Relaxed crystal structures

Nb3S2 (I4/mmm), relaxed in LDA:
{"group": "I4/mmm", "cell": {"a": 3.308, "c": 14.551}, "sites": [["Nb", "2a", 0, 0, 0], ["Nb", "4e", 0, 0, 0.3853], ["S", "4e", 0, 0, 0.1768]]}

Nb5S8 (P312), relaxed in r2SCAN:
{"group": "P312", "cell": {"a": 5.803, "c": 25.218}, "sites": [["Nb", "1a", 0, 0, 0], ["Nb", "2g", 0, 0, 0.127], ["Nb", "2g", 0, 0, 0.3778], ["Nb", "2h", "1/3", "2/3", 0.1251], ["Nb", "2h", "1/3", "2/3", 0.2525], ["Nb", "2h", "1/3", "2/3", 0.3789], ["Nb", "2i", "2/3", "1/3", 0.126], ["Nb", "2i", "2/3", "1/3", 0.3778], ["S", "6l", 0.0015, 0.3347, 0.6847], ["S", "6l", 0.3334, 0.0017, 0.5609], ["S", "6l", 0.3337, 0.0013, 0.0638], ["S", "6l", 0.3351, 0.0009, 0.1883]]}

Nb5S2 (I4/mmm), relaxed in r2SCAN:
{"group": "I4/mmm", "cell": {"a": 3.32, "c": 22.266}, "sites": [["Nb", "2a", 0, 0, 0], ["Nb", "4e", 0, 0, 0.1516], ["Nb", "4e", 0, 0, 0.4271], ["S", "4e", 0, 0, 0.3059]]}
